Relaxed surfaces of Ti5ZnSb2 (I4/mcm)

Miller indices refer to the conventional cell with roughly a = 10.5 Å, c = 5.2 Å. A slab's termination, or an adsorbate's site, needn't be the most stable one. Unless it was free, the lattice is the bulk crystal's, which may come from another functional.

A (110) slab (4 Sb, 10 Ti and 2 Zn atoms), relaxed in RPBE with the first 7 atoms held:
16
Lattice="5.2405 0 0 2.6203 7.4665 0 0 0 20.6259" pbc="T T F"
Zn 1.31 0 9.543
Zn 3.93 0 9.543
Ti 2.62 2.193 10.617
Ti 2.62 5.274 10.617
Sb 5.241 3.733 10.825
Ti 5.241 1.074 11.735
Ti 5.241 6.392 11.735
Ti 2.62 0.684 7.394
Ti 2.62 6.783 7.394
Sb 2.62 3.733 7.933
Ti 5.241 2.086 8.413
Ti 5.241 5.38 8.413
Ti 1.381 3.733 13.086
Ti 3.86 3.733 13.086
Sb 2.62 1.249 13.33
Sb 2.62 6.218 13.33

A (110) slab (4 Sb, 10 Ti and 2 Zn atoms), relaxed in RPBE with the first 7 atoms held:
16
Lattice="5.2405 0 0 2.6203 7.4665 0 0 0 20.6259" pbc="T T F"
Ti 2.62 0.684 6.144
Ti 2.62 6.783 6.144
Sb 2.62 3.733 6.683
Ti 5.241 2.086 7.163
Ti 5.241 5.38 7.163
Zn 1.31 0 8.293
Zn 3.93 0 8.293
Ti 2.62 2.24 9.252
Sb 5.241 3.733 9.347
Ti 2.62 5.226 9.252
Ti 5.241 1.139 10.526
Ti 5.241 6.327 10.526
Ti 1.352 3.733 11.667
Ti 3.888 3.733 11.667
Sb 2.62 1.28 11.991
Sb 2.62 6.187 11.991

A (110) slab (4 Sb, 10 Ti and 2 Zn atoms), relaxed in RPBE with the first 9 atoms held:
16
Lattice="5.2405 0 0 2.6203 7.4665 0 0 0 20.6259" pbc="T T F"
Sb 2.62 1.249 6.046
Sb 2.62 6.218 6.046
Ti 1.381 3.733 6.29
Ti 3.86 3.733 6.29
Ti 5.241 1.074 7.641
Ti 5.241 6.392 7.641
Sb 5.241 3.733 8.551
Ti 2.62 2.193 8.759
Ti 2.62 5.274 8.759
Zn 1.31 0 9.685
Zn 3.93 0 9.685
Ti 5.241 2.063 10.91
Ti 5.241 5.404 10.91
Sb 2.62 3.733 11.413
Ti 2.62 0.682 11.864
Ti 2.62 6.785 11.864

A (110) slab with CO added as an adsorbate (1 C, 1 O, 4 Sb, 10 Ti and 2 Zn atoms), relaxed in RPBE with the first 9 atoms held:
18
Lattice="5.2405 0 0 2.6203 7.4665 0 0 0 20.6259" pbc="T T F"
Sb 2.62 1.249 6.046
Sb 2.62 6.218 6.046
Ti 1.381 3.733 6.29
Ti 3.86 3.733 6.29
Ti 5.241 1.074 7.641
Ti 5.241 6.392 7.641
Sb 5.241 3.733 8.551
Ti 2.62 2.193 8.759
Ti 2.62 5.274 8.759
Zn 3.915 7.449 9.724
Zn 6.559 7.461 9.709
Ti 5.23 2.111 10.831
Ti 5.263 5.373 10.966
Sb 2.635 3.671 11.351
Ti 2.602 0.845 11.85
Ti 2.57 6.583 11.96
C 5.963 6.515 12.657
O 4.588 6.472 12.754
